Relaxed structures: Cm InGa3N4(010) [wurtzite (11-20)] on Fd-3m Si(110)

2 cells of InGa3N4(010) on 6 of Si(110), with [101] along [001]; the film is strained by +2.0% and +1.4% in the plane and −1.0% along its normal. The learned potential PET-MAD placed the film on the substrate, for up to three pairs of terminations. DFT then relaxed up to 6 Å on each side of the interface, with the rest of the substrate held and the rest of the film rigid, and the same atoms of each slab alone.

The interface (84 Ga, 12 H, 28 In, 112 N and 144 Si atoms), relaxed in r2SCAN+rVV10:
380
Lattice="0 10.862 0 -11.5209 0 0 0 0 60.48" pbc="T T F"
H -11.513 2.223 7.676
H -7.673 2.223 7.676
H -3.832 2.223 7.676
H -9.589 4.58 7.676
H -5.749 4.58 7.676
H -1.909 4.58 7.676
H -11.513 7.654 7.676
H -7.673 7.654 7.676
H -3.832 7.654 7.676
H -9.589 10.011 7.676
H -5.749 10.011 7.676
H -1.909 10.011 7.676
Si -9.593 0.02 8.892
Si -5.753 0.02 8.892
Si -1.913 0.02 8.892
Si -11.513 1.355 8.893
Si -7.672 1.355 8.893
Si -3.832 1.355 8.893
Si -9.593 5.451 8.892
Si -5.753 5.451 8.892
Si -1.913 5.451 8.892
Si -11.513 6.786 8.893
Si -7.672 6.786 8.893
Si -3.832 6.786 8.893
Si -11.515 2.723 10.792
Si -7.675 2.723 10.792
Si -3.834 2.723 10.792
Si -9.594 4.077 10.791
Si -5.754 4.077 10.791
Si -1.914 4.077 10.791
Si -11.515 8.154 10.792
Si -7.675 8.154 10.792
Si -3.834 8.154 10.792
Si -9.594 9.508 10.791
Si -5.754 9.508 10.791
Si -1.914 9.508 10.791
Si -9.599 0.004 12.706
Si -5.758 0.004 12.706
Si -1.918 0.004 12.706
Si -11.517 1.359 12.705
Si -7.677 1.359 12.705
Si -3.836 1.359 12.705
Si -9.599 5.435 12.706
Si -5.758 5.435 12.706
Si -1.918 5.435 12.706
Si -11.517 6.79 12.705
Si -7.677 6.79 12.705
Si -3.836 6.79 12.705
Si -7.681 2.716 14.619
Si -3.84 2.716 14.619
Si 0 2.716 14.619
Si -9.601 4.073 14.619
Si -5.76 4.073 14.619
Si -1.92 4.073 14.619
Si -7.681 8.146 14.619
Si -3.84 8.146 14.619
Si 0 8.146 14.619
Si -9.601 9.504 14.619
Si -5.76 9.504 14.619
Si -1.92 9.504 14.619
Si -9.601 0 16.54
Si -5.76 0 16.54
Si -1.92 0 16.54
Si -7.681 1.358 16.54
Si -3.84 1.358 16.54
Si 0 1.358 16.54
Si -9.601 5.431 16.54
Si -5.76 5.431 16.54
Si -1.92 5.431 16.54
Si -7.681 6.789 16.54
Si -3.84 6.789 16.54
Si 0 6.789 16.54
Si -7.681 2.716 18.46
Si -3.84 2.716 18.46
Si 0 2.716 18.46
Si -9.601 4.073 18.46
Si -5.76 4.073 18.46
Si -1.92 4.073 18.46
Si -7.681 8.146 18.46
Si -3.84 8.146 18.46
Si 0 8.146 18.46
Si -9.601 9.504 18.46
Si -5.76 9.504 18.46
Si -1.92 9.504 18.46
Si -9.601 0 20.38
Si -5.76 0 20.38
Si -1.92 0 20.38
Si -7.681 1.358 20.38
Si -3.84 1.358 20.38
Si 0 1.358 20.38
Si -9.601 5.431 20.38
Si -5.76 5.431 20.38
Si -1.92 5.431 20.38
Si -7.681 6.789 20.38
Si -3.84 6.789 20.38
Si 0 6.789 20.38
Si -7.681 2.716 22.3
Si -3.84 2.716 22.3
Si 0 2.716 22.3
Si -9.601 4.073 22.3
Si -5.76 4.073 22.3
Si -1.92 4.073 22.3
Si -7.681 8.146 22.3
Si -3.84 8.146 22.3
Si 0 8.146 22.3
Si -9.601 9.504 22.3
Si -5.76 9.504 22.3
Si -1.92 9.504 22.3
Si -9.601 0 24.22
Si -5.76 0 24.22
Si -1.92 0 24.22
Si -7.681 1.358 24.22
Si -3.84 1.358 24.22
Si 0 1.358 24.22
Si -9.601 5.431 24.22
Si -5.76 5.431 24.22
Si -1.92 5.431 24.22
Si -7.681 6.789 24.22
Si -3.84 6.789 24.22
Si 0 6.789 24.22
Si -7.689 2.809 26.034
Si -7.7 8.235 26.039
Si -5.733 9.461 26.041
Si -5.73 4.04 26.069
Si -3.816 2.671 26.177
Si -0.023 2.658 26.229
Si -1.91 4.046 26.154
Si -9.662 4.079 26.154
Si -3.81 8.109 26.177
Si -0.03 8.146 26.216
Si -1.925 9.521 26.19
Si -9.643 9.55 26.198
Si -7.693 6.819 27.842
Si -5.791 0.003 27.855
Si -7.638 1.46 27.884
Si -5.807 5.411 27.922
Si -9.639 5.58 27.973
Si -3.831 6.638 28.048
Si -9.543 0.173 28.067
Si -3.837 1.248 28.088
Si -1.915 5.293 28.145
Si -0.098 6.808 28.206
Si -1.92 10.745 28.226
Si -0.052 1.369 28.281
Si -5.86 9.319 29.551
Si -7.751 2.75 29.803
Si -5.841 4.07 29.804
Si -7.75 8.049 29.778
Si -4.107 2.562 30.008
Si -9.223 4.514 29.963
Si -4.094 7.917 29.972
Si -2.145 3.945 30.12
Si -8.93 9.978 30.055
Si -2.13 9.322 30.196
Si -0.427 2.202 30.523
Si -0.438 7.468 30.494
In -11.008 9.918 31.372
In -4.847 10.508 31.43
N -2.758 4.867 31.523
N -4.312 1.779 31.605
N -8.762 5.207 31.551
Ga -4.727 5.155 31.571
N -4.39 7.152 31.576
N -8.488 10.603 31.638
Ga -8.609 1.65 31.721
Ga -10.675 4.306 31.742
Ga -8.714 7.135 31.716
N -10.684 7.615 31.748
N -2.645 10.177 31.693
Ga -2.344 1.273 31.761
N -10.652 2.264 31.824
Ga -2.392 6.802 31.768
In -7.571 4.372 33.094
Ga -7.611 9.814 33.198
Ga -5.677 1.682 33.303
N -7.588 2.231 33.313
In -1.891 4.155 33.313
N -5.583 5.124 33.322
Ga -5.689 7.093 33.28
N -7.606 7.776 33.289
N -0.107 10.466 33.296
N -5.84 10.599 33.286
N -11.417 4.974 33.364
Ga -11.442 6.947 33.408
Ga -1.858 9.615 33.388
Ga -11.45 1.543 33.456
N -1.797 2.057 33.462
N -1.779 7.631 33.455
N -8.637 5.085 34.827
Ga -8.521 1.552 34.913
N -4.699 2.309 34.902
Ga -10.417 4.31 34.919
Ga -4.718 4.351 34.892
N -2.938 5.078 34.891
Ga -8.538 7.039 34.917
N -10.438 7.565 34.949
N -4.731 7.603 34.906
In -10.453 9.707 34.868
In -4.763 9.737 34.857
N -8.454 10.44 34.879
N -2.745 10.394 34.934
Ga -2.83 1.502 34.965
N -10.409 2.271 34.956
Ga -2.838 7.018 34.959
Ga -11.438 1.613 36.52
Ga -5.678 1.613 36.52
N -7.596 2.138 36.521
N -1.836 2.138 36.521
In -7.597 4.284 36.52
In -1.837 4.284 36.52
N -11.344 4.99 36.52
N -5.584 4.99 36.52
Ga -11.438 6.968 36.521
Ga -5.677 6.968 36.521
N -7.569 7.71 36.521
N -1.808 7.71 36.521
Ga -7.573 9.752 36.521
Ga -1.813 9.752 36.521
N -5.797 10.528 36.52
N -0.037 10.528 36.52
Ga -8.558 1.537 38.136
Ga -2.797 1.537 38.136
N -10.449 2.279 38.137
N -4.688 2.279 38.137
Ga -10.453 4.321 38.136
Ga -4.693 4.321 38.136
N -8.677 5.097 38.136
N -2.917 5.097 38.136
Ga -8.558 7.044 38.136
Ga -2.798 7.044 38.136
N -10.476 7.569 38.136
N -4.716 7.569 38.136
In -10.477 9.715 38.136
In -4.717 9.715 38.136
N -8.464 10.421 38.136
N -2.704 10.421 38.136
Ga -11.438 1.613 39.752
Ga -5.678 1.613 39.752
N -7.596 2.138 39.752
N -1.836 2.138 39.752
In -7.597 4.284 39.752
In -1.837 4.284 39.752
N -11.344 4.99 39.752
N -5.584 4.99 39.752
Ga -11.438 6.968 39.752
Ga -5.677 6.968 39.752
N -7.569 7.71 39.752
N -1.808 7.71 39.752
Ga -7.573 9.752 39.752
Ga -1.813 9.752 39.752
N -5.797 10.528 39.751
N -0.037 10.528 39.751
Ga -8.558 1.537 41.368
Ga -2.797 1.537 41.368
N -10.449 2.279 41.368
N -4.688 2.279 41.368
Ga -10.453 4.321 41.368
Ga -4.693 4.321 41.368
N -8.677 5.097 41.367
N -2.917 5.097 41.367
Ga -8.558 7.044 41.368
Ga -2.798 7.044 41.368
N -10.476 7.569 41.368
N -4.716 7.569 41.368
In -10.477 9.715 41.367
In -4.717 9.715 41.367
N -8.464 10.421 41.367
N -2.704 10.421 41.367
Ga -11.438 1.613 42.983
Ga -5.678 1.613 42.983
N -7.596 2.138 42.984
N -1.836 2.138 42.984
In -7.597 4.284 42.983
In -1.837 4.284 42.983
N -11.344 4.99 42.983
N -5.584 4.99 42.983
Ga -11.438 6.968 42.984
Ga -5.677 6.968 42.984
N -7.569 7.71 42.984
N -1.808 7.71 42.984
Ga -7.573 9.752 42.983
Ga -1.813 9.752 42.983
N -5.797 10.528 42.983
N -0.037 10.528 42.983
Ga -8.558 1.537 44.599
Ga -2.797 1.537 44.599
N -10.449 2.279 44.599
N -4.688 2.279 44.599
Ga -10.453 4.321 44.599
Ga -4.693 4.321 44.599
N -8.677 5.097 44.599
N -2.917 5.097 44.599
Ga -8.558 7.044 44.599
Ga -2.798 7.044 44.599
N -10.476 7.569 44.599
N -4.716 7.569 44.599
In -10.477 9.715 44.599
In -4.717 9.715 44.599
N -8.464 10.421 44.599
N -2.704 10.421 44.599
Ga -11.438 1.613 46.215
Ga -5.678 1.613 46.215
N -7.596 2.138 46.215
N -1.836 2.138 46.215
In -7.597 4.284 46.214
In -1.837 4.284 46.214
N -11.344 4.99 46.215
N -5.584 4.99 46.215
Ga -11.438 6.968 46.215
Ga -5.677 6.968 46.215
N -7.569 7.71 46.215
N -1.808 7.71 46.215
Ga -7.573 9.752 46.215
Ga -1.813 9.752 46.215
N -5.797 10.528 46.214
N -0.037 10.528 46.214
Ga -8.558 1.537 47.831
Ga -2.797 1.537 47.831
N -10.449 2.279 47.831
N -4.688 2.279 47.831
Ga -10.453 4.321 47.831
Ga -4.693 4.321 47.831
N -8.677 5.097 47.83
N -2.917 5.097 47.83
Ga -8.558 7.044 47.831
Ga -2.798 7.044 47.831
N -10.476 7.569 47.831
N -4.716 7.569 47.831
In -10.477 9.715 47.83
In -4.717 9.715 47.83
N -8.464 10.421 47.83
N -2.704 10.421 47.83
Ga -11.461 1.606 49.404
Ga -5.7 1.606 49.404
N -7.614 2.146 49.428
N -1.853 2.146 49.428
Ga -11.441 6.967 49.397
Ga -5.68 6.967 49.397
N -7.57 7.698 49.409
N -1.81 7.698 49.409
Ga -7.554 9.742 49.415
Ga -1.794 9.742 49.415
In -7.614 4.298 49.471
In -1.853 4.298 49.471
N -11.342 4.985 49.45
N -5.582 4.985 49.45
N -5.77 10.512 49.489
N -0.009 10.512 49.489
N -10.445 7.6 51.002
N -4.685 7.6 51.002
N -8.446 10.449 51.047
N -2.685 10.449 51.047
Ga -8.59 1.565 51.074
Ga -2.829 1.565 51.074
N -10.477 2.281 51.065
N -4.716 2.281 51.065
Ga -10.473 4.332 51.121
Ga -4.713 4.332 51.121
Ga -8.573 7.048 51.055
Ga -2.813 7.048 51.055
N -8.691 5.093 51.158
N -2.931 5.093 51.158
In -10.428 9.733 51.184
In -4.667 9.733 51.184
Ga -5.873 6.891 52.333
Ga -0.113 6.891 52.333
Ga -5.919 1.451 52.374
Ga -0.159 1.451 52.374
Ga -7.341 9.642 52.403
Ga -1.581 9.642 52.403
N -7.501 7.794 52.484
N -1.74 7.794 52.484
N -7.619 2.171 52.612
N -1.859 2.171 52.612
In -7.481 4.209 52.658
In -1.72 4.209 52.658
N -11.374 5.096 52.658
N -5.614 5.096 52.658
N -5.761 10.525 52.808
N -0.001 10.525 52.808

The strained slab of Cm InGa3N4(010) [wurtzite (11-20)] alone (84 Ga, 28 In and 112 N atoms), relaxed in r2SCAN+rVV10:
224
Lattice="0 10.862 0 -11.5209 0 0 0 0 34.56" pbc="T T F"
N -8.691 5.15 6.644
N -2.93 5.15 6.644
In -10.426 9.696 6.766
In -4.666 9.696 6.766
N -8.553 10.571 6.807
N -2.792 10.571 6.807
N -10.543 7.657 6.858
N -4.782 7.657 6.858
N -10.425 2.417 6.978
N -4.664 2.416 6.978
Ga -8.804 1.503 7.13
Ga -3.043 1.503 7.13
Ga -10.271 4.265 7.052
Ga -4.51 4.265 7.052
Ga -8.847 6.936 7.09
Ga -3.086 6.935 7.09
In -7.595 4.356 8.268
In -1.835 4.356 8.268
Ga -7.644 9.814 8.337
Ga -1.884 9.814 8.337
N -5.86 10.576 8.288
N -0.1 10.576 8.288
Ga -11.502 1.666 8.399
Ga -5.742 1.666 8.399
N -11.375 5.076 8.411
N -5.615 5.076 8.411
Ga -11.517 7.054 8.388
Ga -5.756 7.054 8.388
N -7.64 7.768 8.401
N -1.879 7.768 8.401
N -7.61 2.225 8.455
N -1.85 2.225 8.455
Ga -10.481 4.366 10.037
Ga -4.721 4.366 10.037
N -8.698 5.137 9.966
N -2.938 5.137 9.966
N -10.541 7.634 10.036
N -4.78 7.634 10.036
In -10.542 9.785 9.972
In -4.782 9.785 9.972
N -8.51 10.472 10.012
N -2.749 10.472 10.012
Ga -8.604 1.591 10.057
Ga -2.844 1.591 10.057
N -10.497 2.321 10.05
N -4.736 2.321 10.05
Ga -8.631 7.093 10.051
Ga -2.87 7.093 10.051
Ga -11.486 1.667 11.625
Ga -5.725 1.667 11.625
N -7.643 2.192 11.625
N -1.883 2.192 11.625
In -7.644 4.338 11.625
In -1.884 4.338 11.625
N -11.392 5.044 11.625
N -5.631 5.044 11.625
Ga -11.485 7.022 11.625
Ga -5.725 7.022 11.625
N -7.616 7.764 11.625
N -1.855 7.764 11.625
Ga -7.621 9.806 11.625
Ga -1.86 9.806 11.625
N -5.845 10.582 11.625
N -0.084 10.582 11.625
Ga -8.605 1.591 13.241
Ga -2.844 1.591 13.241
N -10.496 2.333 13.241
N -4.736 2.333 13.241
Ga -10.501 4.375 13.241
Ga -4.74 4.375 13.241
N -8.725 5.151 13.24
N -2.964 5.151 13.24
Ga -8.605 7.098 13.241
Ga -2.845 7.098 13.241
N -10.524 7.623 13.241
N -4.763 7.623 13.241
In -10.525 9.769 13.24
In -4.764 9.769 13.24
N -8.511 10.475 13.241
N -2.751 10.475 13.241
Ga -11.486 1.667 14.857
Ga -5.725 1.667 14.857
N -7.643 2.192 14.857
N -1.883 2.192 14.857
In -7.644 4.338 14.856
In -1.884 4.338 14.856
N -11.392 5.044 14.856
N -5.631 5.044 14.856
Ga -11.485 7.022 14.857
Ga -5.725 7.022 14.857
N -7.616 7.764 14.857
N -1.855 7.764 14.857
Ga -7.621 9.806 14.857
Ga -1.86 9.806 14.857
N -5.845 10.582 14.856
N -0.084 10.582 14.856
Ga -8.605 1.591 16.473
Ga -2.844 1.591 16.473
N -10.496 2.333 16.473
N -4.736 2.333 16.473
Ga -10.501 4.375 16.472
Ga -4.74 4.375 16.472
N -8.725 5.151 16.472
N -2.964 5.151 16.472
Ga -8.605 7.098 16.472
Ga -2.845 7.098 16.472
N -10.524 7.623 16.473
N -4.763 7.623 16.473
In -10.525 9.769 16.472
In -4.764 9.769 16.472
N -8.511 10.475 16.472
N -2.751 10.475 16.472
Ga -11.486 1.667 18.088
Ga -5.725 1.667 18.088
N -7.643 2.192 18.088
N -1.883 2.192 18.088
In -7.644 4.338 18.087
In -1.884 4.338 18.087
N -11.392 5.044 18.088
N -5.631 5.044 18.088
Ga -11.485 7.022 18.088
Ga -5.725 7.022 18.088
N -7.616 7.764 18.088
N -1.855 7.764 18.088
Ga -7.621 9.806 18.088
Ga -1.86 9.806 18.088
N -5.845 10.582 18.087
N -0.084 10.582 18.087
Ga -8.605 1.591 19.704
Ga -2.844 1.591 19.704
N -10.496 2.333 19.704
N -4.736 2.333 19.704
Ga -10.501 4.375 19.704
Ga -4.74 4.375 19.704
N -8.725 5.151 19.703
N -2.964 5.151 19.703
Ga -8.605 7.098 19.704
Ga -2.845 7.098 19.704
N -10.524 7.623 19.704
N -4.763 7.623 19.704
In -10.525 9.769 19.703
In -4.764 9.769 19.703
N -8.511 10.475 19.703
N -2.751 10.475 19.703
Ga -11.486 1.667 21.319
Ga -5.725 1.667 21.319
N -7.643 2.192 21.32
N -1.883 2.192 21.32
In -7.644 4.338 21.319
In -1.884 4.338 21.319
N -11.392 5.044 21.319
N -5.631 5.044 21.319
Ga -11.485 7.022 21.32
Ga -5.725 7.022 21.32
N -7.616 7.764 21.32
N -1.855 7.764 21.32
Ga -7.621 9.806 21.319
Ga -1.86 9.806 21.319
N -5.845 10.582 21.319
N -0.084 10.582 21.319
Ga -8.605 1.591 22.935
Ga -2.844 1.591 22.935
N -10.496 2.333 22.936
N -4.736 2.333 22.936
Ga -10.501 4.375 22.935
Ga -4.74 4.375 22.935
N -8.725 5.151 22.935
N -2.964 5.151 22.935
Ga -8.605 7.098 22.935
Ga -2.845 7.098 22.935
N -10.524 7.623 22.935
N -4.763 7.623 22.935
In -10.525 9.769 22.935
In -4.764 9.769 22.935
N -8.511 10.475 22.935
N -2.751 10.475 22.935
Ga -11.508 1.66 24.508
Ga -5.748 1.66 24.508
N -7.661 2.2 24.532
N -1.9 2.2 24.532
Ga -11.488 7.021 24.501
Ga -5.728 7.021 24.501
N -7.617 7.752 24.514
N -1.857 7.752 24.514
Ga -7.601 9.795 24.52
Ga -1.841 9.795 24.52
In -7.661 4.352 24.576
In -1.901 4.352 24.576
N -11.39 5.039 24.555
N -5.629 5.039 24.555
N -5.817 10.566 24.593
N -0.057 10.566 24.593
N -10.493 7.654 26.106
N -4.732 7.654 26.106
Ga -8.637 1.619 26.178
Ga -2.877 1.619 26.178
N -10.524 2.334 26.17
N -4.764 2.334 26.17
Ga -10.521 4.386 26.226
Ga -4.761 4.386 26.226
Ga -8.621 7.102 26.16
Ga -2.86 7.102 26.16
N -8.493 10.503 26.152
N -2.732 10.503 26.152
N -8.738 5.147 26.263
N -2.978 5.147 26.263
In -10.475 9.787 26.288
In -4.715 9.787 26.288
Ga -5.921 6.945 27.437
Ga -0.16 6.945 27.437
Ga -5.966 1.505 27.479
Ga -0.206 1.505 27.479
Ga -7.389 9.696 27.507
Ga -1.628 9.696 27.507
N -7.548 7.847 27.589
N -1.788 7.847 27.589
N -7.666 2.224 27.717
N -1.906 2.224 27.717
In -7.528 4.263 27.763
In -1.768 4.263 27.763
N -11.422 5.15 27.762
N -5.661 5.15 27.762
N -5.809 10.579 27.912
N -0.049 10.579 27.912
